Relaxed structures: amorphous SiO2/HfO2 with an oxide layer of 75% Ta and 25% Te

Each slab has the added oxide between SiO2 below and HfO2 above. Learned potentials melted, quenched and relaxed it. DFT then relaxed only its middle, for up to 12 steps.

A slab (Hf24O115Si24Ta6Te2), relaxed in r2SCAN:
171
Lattice="10.5 0 0 0 10.5 0 0 0 30" pbc="T T F"
O 8.124 0.929 5.281
O 7.974 6.078 5.425
O 9.106 3.44 5.481
O 7.489 8.835 5.498
O 5.513 0.102 5.594
O 0.269 1.223 5.553
Si 9.298 1.867 5.919
Si 7.098 10.354 5.942
O 2.879 0.58 6.093
O 4.642 2.486 6.185
Si 8.251 4.642 6.203
O 5.643 7.14 6.218
Si 7.268 7.373 6.178
O 6.774 4.021 6.403
O 4.247 4.987 6.44
O 1.047 9.253 6.357
Si 1.318 0.357 6.473
Si 4.408 0.924 6.477
O 2.831 7.26 6.537
Si 5.257 3.793 6.872
Si 4.265 6.544 6.86
Si 1.547 7.996 7.263
O 9.171 1.807 7.539
O 0.276 7.023 7.546
O 7.22 0.104 7.554
O 9.016 5.047 7.592
O 8.074 7.434 7.612
O 1.049 0.831 8.01
O 4.71 0.629 8.067
Si 9.333 6.546 8.166
O 5.75 8.758 8.371
O 5.366 3.629 8.484
O 4.401 6.579 8.482
Si 6.03 10.327 8.608
Si 10.263 1.562 8.691
O 2.059 8.61 8.671
O 2.837 3.448 9.044
O 0.199 2.977 9.329
Si 5.183 7.651 9.41
O 9.5 0.52 9.716
Si 4.351 3.49 9.711
O 9.191 6.716 9.758
O 6.721 0.18 10.023
Si 1.568 3.359 10.091
O 6.486 7.122 10.204
Si 2.465 8.544 10.235
O 4.079 8.322 10.394
Si 8.245 0.007 10.627
O 4.698 2.211 10.671
O 4.523 4.775 10.7
Si 8.018 7.313 10.728
O 1.411 4.732 10.912
O 2.04 9.943 10.907
O 1.696 7.333 10.958
O 8.358 8.9 10.989
O 1.86 2.123 11.077
Si 2.031 0.727 11.865
O 8.3 1.006 11.901
Si 1.689 6.011 11.883
O 8.078 6.301 12
Si 4.586 1.98 12.297
Si 4.392 4.9 12.319
O 7.506 3.588 12.365
O 3.474 0.846 12.609
O 3.136 5.852 12.623
O 0.744 0.667 12.859
Si 7.533 2.029 12.903
O 4.144 3.416 12.924
Si 7.327 5.14 12.866
O 5.99 1.539 12.968
O 5.752 5.506 12.954
O 0.584 6.168 13.031
O 10.341 3.654 13.474
Ta 0.094 1.946 14.12
O 8.419 1.875 14.279
O 8.071 5.257 14.302
Ta 9.98 5.443 14.435
O 1.648 2.175 14.996
O 10.014 7.042 15.482
O 10.159 1.168 15.929
O 6.453 1.155 16
O 10.498 4.648 15.999
O 3.443 1.222 16.5
Ta 8.271 1.533 16.506
Ta 1.567 1.208 16.887
O 1.908 6.409 16.978
Te 3.464 4.74 17.098
Te 7.106 6.965 17.071
Ta 5.074 0.685 17.209
Ta 0.14 6.367 17.208
O 8.18 8.467 17.153
O 1.517 9.914 17.194
O 8.322 3.164 17.266
O 5.233 9.377 17.338
O 2.054 3.525 17.377
O 4.994 3.71 17.545
O 8.528 5.873 17.655
O 8.444 0.473 17.937
O 1.177 1.613 18.643
O 0.025 7.709 18.609
O 6.303 7.316 18.733
O 5.635 1.357 18.828
O 0.073 5.146 18.914
O 3.252 5.197 18.969
Hf 8.604 4.053 19.138
O 3.341 7.807 19.113
Hf 8.73 9.141 19.05
O 3.451 10.374 19.088
Hf 1.752 9.128 19.241
O 6.772 4.971 19.258
Hf 5 8.958 19.447
O 10.426 10.04 19.407
O 3.446 2.789 19.529
Hf 5.375 3.487 19.65
Hf 1.568 3.569 19.553
O 6.903 9.669 19.612
O 10.024 2.863 19.926
O 7.386 2.674 19.95
O 8.6 7.577 20.441
Hf 3.325 6.431 20.643
Hf 10.383 6.449 20.625
Hf 6.774 0.915 20.7
Hf 0.044 1.082 20.702
Hf 3.424 1.201 20.746
Hf 6.819 6.378 20.672
O 1.525 7.589 20.769
O 5.123 7.515 20.931
O 8.691 5.111 21.042
O 8.678 0.155 21.122
O 1.614 5.047 21.081
O 5.046 4.998 21.104
O 1.758 10.248 21.063
O 5.009 10.203 21.149
O 5.186 2.209 21.225
O 1.671 2.281 21.157
O 3.381 0.928 22.788
O 6.881 0.928 22.79
O 10.381 0.921 22.792
O 3.381 6.179 22.793
O 6.88 6.181 22.796
O 10.385 6.171 22.795
O 10.383 3.645 22.986
O 3.382 3.653 22.989
O 6.885 3.655 22.983
O 3.382 8.902 22.991
O 6.881 8.902 22.989
O 10.381 8.895 22.977
Hf 1.632 4.767 23.278
Hf 5.133 4.771 23.274
Hf 8.635 4.769 23.277
Hf 1.63 10.015 23.27
Hf 5.131 10.019 23.276
Hf 8.632 10.018 23.271
Hf 3.38 2.18 24.374
Hf 6.882 2.184 24.373
Hf 10.381 2.178 24.377
Hf 3.381 7.43 24.379
Hf 6.881 7.434 24.38
Hf 10.382 7.433 24.375
O 1.63 0.885 24.742
O 5.129 0.89 24.745
O 8.63 0.888 24.744
O 1.634 6.138 24.75
O 5.13 6.14 24.748
O 8.632 6.14 24.748
O 1.629 3.327 24.806
O 5.134 3.331 24.798
O 8.632 3.33 24.803
O 1.626 8.58 24.801
O 5.132 8.582 24.807
O 8.635 8.582 24.8

A slab (Hf24O115Si24Ta6Te2), relaxed in r2SCAN:
171
Lattice="10.5 0 0 0 10.5 0 0 0 30" pbc="T T F"
O 7.371 4.934 5.333
O 4.651 5.591 5.305
O 2.756 3.813 5.541
O 6.246 7.569 5.52
O 1.428 1.684 5.58
O 9.384 2.866 5.575
O 9.777 0.232 5.845
Si 6.162 5.963 5.822
O 4.251 1.66 6.007
Si 10.389 1.69 6.149
Si 3.29 5.213 6.124
O 2.093 6.323 6.136
O 6.211 10.37 6.146
Si 2.782 2.344 6.229
O 6.855 2.518 6.185
Si 8.045 3.649 6.161
O 8.3 8.687 6.293
O 0.492 8.458 6.483
Si 6.706 8.83 6.466
Si 5.757 1.38 6.62
Si 9.676 9.382 6.728
Si 1.117 7.121 7.175
O 6.214 5.723 7.428
O 8.59 4.231 7.601
O 3.717 4.89 7.654
O 10.267 6.33 7.66
O 10.495 1.789 7.78
O 2.528 2.356 7.848
O 6.161 8.542 7.963
O 5.701 1.542 8.233
O 9.468 9.701 8.299
Si 9.78 4.975 8.427
O 2.06 7.514 8.446
O 0.676 4.146 8.465
Si 5.046 5.304 8.459
Si 1.121 2.605 8.622
O 1.527 9.942 8.957
Si 0.066 0.06 9.305
O 5.445 4.016 9.292
Si 5.378 8.197 9.341
O 4.949 6.619 9.419
O 3.991 9.04 9.4
Si 2.412 8.697 9.466
Si 5.902 2.504 9.597
O 0.714 1.579 9.859
O 9.071 5.045 9.877
O 7.435 2.789 10.241
O 4.808 1.885 10.642
O 6.322 8.627 10.611
O 9.84 10.033 10.635
Si 8.546 3.865 10.91
O 1.95 8.219 10.929
O 9.922 3.145 11.359
O 2.228 2.372 11.637
Si 3.849 2.385 11.874
Si 0.628 2.413 12.199
O 4.387 3.87 12.205
O 7.944 4.707 12.161
Si 9.777 10.074 12.237
Te 7.117 8.162 12.317
Si 1.759 8.637 12.474
O 8.192 9.764 12.62
O 2.459 10.111 12.639
O 10.463 0.974 12.664
O 0.171 8.836 12.807
O 4.226 1.414 13.166
O 5.708 8.574 13.383
O 0.862 3.245 13.546
O 4.608 6.117 13.502
O 2.506 7.645 13.452
Si 4.796 4.527 13.634
Si 7.811 4.73 13.799
O 6.317 4.148 14.062
Te 2.975 0.499 14.259
O 8.991 3.972 14.534
O 7.799 6.243 14.471
Ta 4.077 7.6 14.633
O 3.818 3.922 14.733
O 3.957 9.569 14.907
Ta 0.201 3.464 15.371
O 9.917 1.676 15.591
O 1.908 2.688 15.904
O 0.698 5.334 15.924
O 5.353 6.924 15.894
O 2.828 7.232 16.015
Si 3.422 3.18 16.108
O 4.311 1.774 16.229
Ta 7.068 6.357 16.312
O 7.293 1.983 16.431
O 6.102 9.887 16.818
Ta 1.37 6.654 17.111
O 7.079 4.807 17.242
O 0.098 7.944 17.233
Ta 5.854 1.105 17.296
Ta 9.028 1.738 17.28
O 10.111 3.43 17.276
O 3.571 4.187 17.313
O 7.581 7.692 17.402
O 10.024 0.468 18.218
O 7.556 0.641 18.548
O 1.38 5.51 18.697
O 5.472 2.635 18.773
O 2.088 7.899 18.776
Hf 6.913 9.089 18.82
O 5.123 8.014 18.925
O 5.062 0.111 18.962
O 8.691 2.786 18.986
Hf 0.263 9.194 19.056
O 1.968 10.472 19.077
O 1.801 2.972 19.181
O 5.306 5.189 19.201
O 8.841 5.398 19.205
Hf 3.698 3.84 19.289
Hf 7.082 4.152 19.347
Hf 10.479 3.958 19.363
O 8.831 8.716 19.365
Hf 3.565 9.195 19.494
Hf 8.702 1.202 20.465
Hf 1.75 1.394 20.524
Hf 1.811 6.558 20.533
Hf 5.275 6.657 20.544
O 6.965 7.759 20.536
Hf 5.426 1.346 20.586
Hf 8.793 6.872 20.565
O 0.194 7.749 20.592
O 3.674 2.392 20.7
O 10.416 2.438 20.726
O 7.069 2.561 20.794
O 3.389 5.158 20.867
O 3.506 7.734 20.912
O 0.006 10.447 20.876
O 0.203 5.189 21.008
O 7.052 5.3 21.026
O 7.029 10.441 20.96
O 3.598 10.432 21.069
O 1.797 1.108 22.645
O 5.291 1.107 22.64
O 8.8 1.11 22.638
O 1.797 6.357 22.642
O 5.295 6.358 22.642
O 8.798 6.361 22.639
O 1.795 3.835 22.835
O 5.292 3.836 22.831
O 8.794 3.838 22.832
O 1.798 9.083 22.834
O 5.293 9.086 22.838
O 8.797 9.09 22.834
Hf 0.044 4.955 23.125
Hf 3.544 4.955 23.127
Hf 7.044 4.955 23.125
Hf 0.048 10.206 23.126
Hf 3.545 10.204 23.131
Hf 7.045 10.203 23.125
Hf 1.794 2.37 24.227
Hf 5.293 2.369 24.221
Hf 8.794 2.368 24.22
Hf 1.795 7.619 24.225
Hf 5.295 7.618 24.226
Hf 8.796 7.622 24.222
O 0.045 1.08 24.597
O 3.546 1.081 24.6
O 7.046 1.08 24.59
O 7.042 3.519 24.647
O 0.045 6.332 24.593
O 3.544 6.33 24.597
O 7.046 6.33 24.594
O 0.042 3.521 24.651
O 3.545 3.522 24.653
O 0.045 8.773 24.651
O 3.543 8.771 24.657
O 7.045 8.771 24.651

A slab (Hf24O115Si24Ta6Te2), relaxed in r2SCAN:
171
Lattice="10.5 0 0 0 10.5 0 0 0 30" pbc="T T F"
O 0.847 8.879 5.211
O 0.932 1.259 5.427
O 0.265 6.257 5.538
O 2.784 7.264 5.554
Si 1.23 7.497 5.982
O 1.045 3.868 6.132
Si 0.783 10.255 6.062
O 8.918 4.305 6.2
O 5.348 8.243 6.164
O 4.71 5.647 6.291
Si 10.377 4.962 6.445
Si 4.135 7.156 6.41
Si 1.398 2.364 6.556
O 9.794 10.191 6.659
O 8.168 1.87 6.782
O 4.761 0.127 6.948
O 2.973 2.084 6.858
O 6.418 3.913 6.979
O 2.071 10.156 7.081
Si 7.937 3.423 7.155
Si 5.804 9.42 7.232
O 7.31 9.97 7.163
Si 8.584 0.428 7.406
Si 3.33 0.616 7.487
Si 5.347 4.935 7.607
O 1.03 7.616 7.611
O 0.608 2.029 7.937
O 10.328 5.417 8.007
O 3.703 7.353 7.969
O 4.253 4.157 8.516
O 5.888 6.121 8.629
O 8.192 3.64 8.729
O 5.713 8.797 8.736
Si 0.256 6.779 8.776
O 9.165 0.664 8.928
Si 4.938 7.411 9.026
O 3.46 0.611 9.095
Si 0.018 1.541 9.371
O 9.433 7.408 9.505
O 1.267 6.335 9.953
Si 4.317 3.857 10.093
O 1.226 0.811 10.214
Si 7.53 3.93 10.215
O 5.918 3.764 10.326
Si 2.806 1.127 10.441
O 10.238 2.781 10.39
O 3.364 2.643 10.573
O 4.491 7.509 10.561
O 8.116 5.378 10.665
O 3.667 5.097 10.851
Si 8.785 6.825 10.902
O 7.934 2.856 11.356
O 7.611 7.758 11.513
Si 1.136 6.196 11.557
Si 3.871 6.471 11.63
O 3.409 0.343 11.725
Si 9.45 2.593 11.82
O 10.103 6.708 11.917
O 2.419 7.025 12.147
O 5.791 9.696 12.074
O 1.359 4.712 12.184
O 9.723 1.111 12.332
Si 6.983 8.729 12.662
O 4.916 6.146 12.789
Si 4.562 10.485 12.762
O 9.796 3.614 13.04
O 8.215 9.529 13.264
Si 0.685 4.231 13.586
O 5.192 1.246 13.699
Ta 9.689 0.063 13.939
O 6.265 8.001 13.924
O 0.792 9.83 13.964
O 3.902 9.739 14.114
Si 5.455 6.622 14.229
O 1.503 3.16 14.515
O 0.64 5.533 14.547
O 6.487 5.621 14.9
O 9.299 1.45 15.131
O 4.084 6.782 15.121
Te 0.04 7.305 15.062
Te 4.734 0.433 15.393
O 9.348 9.237 15.673
O 3.412 1.572 15.958
O 9.214 6.576 16.104
Ta 1.899 2.943 16.378
O 8.484 3.745 16.515
O 1.383 7.332 16.49
O 3.207 4.492 16.616
Hf 7.555 5.425 16.555
Ta 3.109 6.365 16.682
O 7.368 0.435 16.873
O 0.738 1.458 16.903
Hf 8.963 1.931 17.009
O 0.703 4.143 17.085
O 6.968 7.897 17.078
Ta 8.299 9.271 17.206
O 5.95 4.332 17.299
O 4.233 7.365 17.708
O 9.38 0.218 18.365
O 9.566 8.367 18.506
O 2.171 2.569 18.647
O 7.487 5.807 18.629
O 2.136 6.083 18.672
O 7.413 2.399 18.765
O 1.599 9.378 18.805
O 4.734 9.663 18.83
Hf 0.846 0.848 18.919
O 4.919 2.431 18.921
O 10.047 2.613 18.883
Hf 5.964 7.711 18.932
O 10.198 5.957 19.038
O 7.189 9.459 19.015
Ta 6.095 4.083 19.107
Hf 0.838 4.252 19.135
Ta 0.805 7.615 19.175
Hf 6.132 0.717 19.258
O 5.135 5.808 19.317
Hf 3.462 2.485 20.348
Hf 8.63 5.939 20.348
Hf 3.394 9.485 20.324
Hf 8.751 9.465 20.333
O 2.328 0.747 20.408
Hf 8.718 2.435 20.413
Hf 3.493 5.982 20.415
O 7.524 4.18 20.55
O 2.332 4.272 20.544
O 7.577 7.632 20.521
O 2.244 7.687 20.552
O 7.562 0.712 20.703
O 4.827 0.716 20.85
O 10.15 0.669 20.76
O 4.835 4.055 20.843
O 10.073 4.173 20.845
O 4.758 7.818 20.762
O 10.209 7.829 20.812
O 3.693 2.463 22.481
O 8.94 2.462 22.477
O 3.688 5.955 22.483
O 8.938 5.955 22.484
O 3.692 9.454 22.484
O 8.94 9.452 22.482
O 0.966 2.458 22.677
O 6.217 2.457 22.673
O 0.964 5.957 22.686
O 6.215 5.956 22.68
O 0.966 9.454 22.68
O 6.216 9.455 22.677
Hf 5.104 0.707 22.966
Hf 10.354 0.707 22.964
Hf 5.1 4.206 22.965
Hf 10.351 4.206 22.97
Hf 5.101 7.704 22.967
Hf 10.351 7.706 22.973
Hf 2.438 2.457 24.065
Hf 7.688 2.457 24.061
Hf 2.437 5.955 24.069
Hf 7.686 5.955 24.068
Hf 2.437 9.455 24.068
Hf 7.686 9.455 24.065
O 3.731 0.708 24.436
O 8.98 0.709 24.431
O 3.729 4.206 24.439
O 8.98 4.205 24.441
O 3.728 7.705 24.438
O 8.978 7.706 24.443
O 1.291 0.707 24.491
O 6.541 0.708 24.491
O 1.288 4.205 24.497
O 6.538 4.205 24.49
O 1.288 7.708 24.5
O 6.538 7.707 24.493
